Relaxed structures: Zn0.4375Cd0.5625Se/Hg0.6875Cd0.1875Mg0.125S0.875Se0.125 on Zn0.5Cd0.5Se(001)

Each layer is strained to the substrate's lattice, and an alloy is one quasirandom cell.

Bulk Hg0.6875Cd0.1875Mg0.125S0.875Se0.125, strained in its (001) plane (3 Cd, 11 Hg, 2 Mg, 14 S and 2 Se atoms), relaxed in r2SCAN+rVV10:
32
Lattice="8.317 0 0 0 8.317 0 0 0 11.8502" pbc="T T T"
Mg 4.089 4.157 0.648
Cd 4.161 0.03 0.704
Hg 8.295 0.027 0.708
Hg 0.025 4.133 0.679
S 2.132 4.134 2.127
S 2.078 0.02 2.164
S 6.222 0.034 2.197
Se 6.157 4.126 2.161
Hg 2.033 6.223 3.608
Hg 2.094 2.088 3.684
Hg 6.284 6.281 3.679
Cd 6.244 2.035 3.752
S 4.161 2.045 5.198
S 0.014 2.075 5.18
S 0.016 6.246 5.2
Se 4.138 6.246 5.23
Hg 8.299 0.006 6.703
Hg 4.19 4.079 6.74
Hg 8.306 4.157 6.677
Cd 4.165 0.057 6.761
S 2.076 0.012 8.179
S 6.231 0.073 8.235
S 2.072 4.147 8.17
S 6.263 4.084 8.233
Mg 6.238 2.08 9.65
Hg 2.1 6.237 9.632
Hg 6.213 6.231 9.632
Hg 2.118 2.078 9.681
S 8.262 2.068 11.022
S 4.247 2.136 11.107
S 0.002 6.25 11.093
S 4.15 6.21 11.169

A superlattice of the two layers (19 Cd, 16 Hg, 3 Mg, 20 S, 28 Se and 10 Zn atoms), relaxed in r2SCAN:
96
Lattice="8.317 0 0 0 8.317 0 0 0 35.5913" pbc="T T T"
Zn 0.039 0.025 0.651
Cd 4.106 0.082 0.732
Zn 0.033 4.135 0.672
Cd 4.125 4.079 0.796
Se 6.362 0.013 2.064
Se 6.384 4.154 2.13
Se 1.941 0.105 2.2
Se 1.929 4.045 2.243
Zn 1.997 2.053 3.675
Cd 6.308 2.055 3.714
Cd 2.026 6.251 3.688
Cd 6.309 6.27 3.684
Se 4.03 2.075 5.053
Se 0.126 1.96 5.247
Se 4.167 6.235 5.205
Se 0.005 6.356 5.367
Cd 0.03 4.121 6.731
Cd 4.094 4.103 6.745
Zn 0.034 0.036 6.767
Cd 4.101 0.049 6.75
Se 6.346 0.123 8.159
Se 1.949 0 8.293
Se 6.236 4.046 8.27
Se 2.047 4.16 8.4
Zn 2.004 2.052 9.671
Zn 6.314 2.054 9.663
Zn 2.003 6.266 9.682
Cd 6.321 6.274 9.673
Se 4.159 2.037 10.864
Se 4.045 6.264 10.996
Se 0 2.07 11.127
Se 0.121 6.244 11.256
Zn 0.034 4.117 12.545
Cd 4.098 4.103 12.472
Zn 0.033 0.039 12.558
Cd 4.119 0.042 12.555
Se 6.337 -0.001 13.948
Se 6.315 4.158 13.896
Se 1.98 4.033 14.043
Se 1.974 0.122 14.064
Zn 2.047 2.078 15.532
Cd 6.219 2.099 15.529
Cd 2.067 6.234 15.502
Cd 6.255 6.216 15.528
Se 0.092 2.072 16.981
Se 4.021 2.129 16.996
Se 4.151 6.192 17.107
Se 0.009 6.252 17.119
Cd 4.127 0.032 18.615
Mg 4.042 4.133 18.597
Hg 0.001 0.057 18.696
Hg 0.063 4.113 18.662
S 2.094 0.018 20.148
S 6.201 0.052 20.104
S 2.145 4.136 20.128
Se 6.144 4.097 20.064
Hg 2.044 6.232 21.599
Hg 6.281 6.274 21.563
Cd 6.246 2.032 21.693
Hg 2.107 2.08 21.669
S 0.006 2.075 23.129
S 8.305 6.246 23.133
S 4.181 2.047 23.153
Se 4.173 6.243 23.169
Hg 8.294 0.001 24.649
Hg 8.308 4.165 24.622
Cd 4.175 0.051 24.699
Hg 4.202 4.085 24.687
S 2.083 0.012 26.105
S 2.081 4.146 26.105
S 6.228 0.076 26.177
S 6.266 4.08 26.181
Hg 2.148 2.075 27.616
Mg 6.228 2.077 27.584
Hg 2.129 6.239 27.562
Hg 6.203 6.234 27.568
S 8.265 2.064 28.915
S 0.011 6.26 28.986
S 4.261 2.124 29.062
S 4.157 6.208 29.12
Hg 8.281 0.031 30.446
Hg 8.315 4.137 30.393
Mg 4.099 4.151 30.439
Cd 4.185 0.019 30.529
S 2.102 4.136 31.848
S 2.054 0.027 31.917
Se 6.183 4.155 31.934
S 6.263 0.011 32
Hg 1.98 6.216 33.327
Hg 2.025 2.106 33.414
Cd 6.308 2.05 33.5
Hg 6.387 6.269 33.527
S 4.156 2.098 34.829
Se 4.119 6.224 34.886
S 0.025 2.087 35.028
S 0.087 6.232 35.087
